Relaxed structures: AuBa on amorphous SiO2

The learned potential PET-MAD made the oxide and the electrode by melting and quenching. DFT then relaxed the atoms toward forces of 0.1 eV/Å.

A periodic stack of oxide and electrode (Au15Ba15O68Si34), relaxed in r2SCAN:
132
Lattice="10.5 0 0 0 10.5 0 0 0 26.4158" pbc="T T T"
O 4.621 1.845 0.076
O 7.707 8.71 0.948
Si 9.129 7.928 1.007
Si 6.235 9.315 1.17
O 2.674 0.696 1.281
Si 5.296 1.78 1.541
O 10.12 9.048 1.589
O 6.138 0.395 1.65
O 5.941 3.255 1.938
O 9.351 6.615 1.965
O 5.649 8.318 2.27
O 0.507 0.781 2.417
Si 2.07 1.137 2.749
O 1.413 6.321 2.713
O 4.132 2.055 2.754
Si 10.082 10.065 2.818
O 3.718 4.799 2.851
Si 4.759 3.583 3.069
Si 10.356 6.02 3.13
O 8.626 0.161 3.279
O 10.293 4.41 3.324
O 1.687 2.562 3.501
Si 2.79 6.007 3.52
O 3.675 7.356 3.531
Si 5.188 7.85 3.702
O 2.658 0.053 3.837
O 0.164 9.326 4.142
Si 0.383 3.221 4.271
O 6.076 6.674 4.418
O 9.533 2.311 4.548
O 5.454 3.694 4.509
O 9.912 6.646 4.554
Si 8.53 1.033 4.658
O 5.389 9.115 4.7
O 6.954 1.28 4.986
O 2.405 5.713 5.04
Si 2.882 0.076 5.437
O 4.124 1.153 5.605
O 0.998 3.665 5.721
Si 0.036 9.777 5.689
O 9.179 0.149 5.88
Si 5.714 1.194 6.05
Si 6.496 6.626 5.995
O 1.365 0.167 6.084
Si 5.223 3.922 6.095
Si 9.615 6.935 6.123
O 7.983 7.167 6.241
Si 5.059 9.07 6.297
O 3.438 9.268 6.296
O 3.682 4 6.438
Si 2.176 4.774 6.41
O 10.376 8.386 6.514
O 6.194 5.141 6.566
O 5.837 2.598 6.88
O 5.536 7.643 6.874
O 5.871 10.33 6.939
O 10.068 5.911 7.216
Ba 10.402 3.684 8.42
Ba 1.558 7.585 8.589
Ba 6.102 2.919 9.686
Ba 7.384 7.889 9.777
Au 4.166 8.338 10.696
Au 10.231 9.244 10.86
Au 10.342 6.368 10.992
Au 5.834 0.111 11.068
Au 8.694 4.124 11.056
Ba 2.42 0.578 11.496
Ba 3.176 5.34 11.7
Ba 8.81 1.177 12.652
Au 4.901 2.487 12.696
Au 8.149 8.377 12.889
Au 0.257 4.421 13.036
Ba 7.113 5.069 13.81
Ba 5.173 9.254 13.951
Ba 0.58 7.657 14.058
Au 1.626 0.114 14.665
Au 3.69 6.327 14.673
Au 6.128 1.747 15.119
Ba 2.588 3.173 15.051
Au 9.794 3.614 15.505
Au 7.751 7.788 15.643
Au 3.085 8.714 16.309
Au 7.235 3.691 16.807
Ba 9.04 0.659 16.913
Ba 5.215 6.27 17.458
Ba 9.494 5.956 17.678
Ba 5.047 0.433 17.893
O 7.241 10.269 18.995
Si 10.421 9.111 19.123
O 10.369 0.297 19.584
O 6.478 7.817 19.753
O 9.072 8.541 20.032
O 1.271 8.718 20.047
Si 7.545 9.124 20.046
O 4.838 5.819 20.421
O 2.305 6.345 20.436
O 3.963 8.32 20.528
O 0.644 2.474 20.837
Si 5.293 7.377 20.764
Si 2.376 7.935 20.841
Si 0.124 0.934 21.032
O 2.911 3.877 21.017
Si 3.42 5.401 21.15
O 7.16 9.511 21.616
Si 1.537 3.429 21.785
O 1.137 0.136 22.094
O 9.38 0.783 22.133
O 0.71 4.765 22.247
O 5.805 7.432 22.291
O 2.186 8.005 22.462
O 3.593 5.833 22.713
Si 6.591 8.722 22.903
O 1.946 2.669 23.148
Si 10.43 0.099 23.228
Si 2.814 6.995 23.57
O 9.686 6.381 23.661
O 5.499 9.604 23.727
Si 0.413 5.318 23.764
O 10.115 9.132 23.824
O 7.725 8.167 23.918
Si 9.258 7.825 24.305
O 0.159 1.185 24.427
O 1.654 6.188 24.365
Si 1.075 2.532 24.513
O 3.711 7.851 24.606
O 0.245 3.946 24.664
Si 4.459 9.261 24.93
O 3.355 10.44 25.185
O 2.129 2.297 25.708
O 9.466 7.584 25.889
Si 3.156 1.171 26.235
O 5.34 9.127 26.27
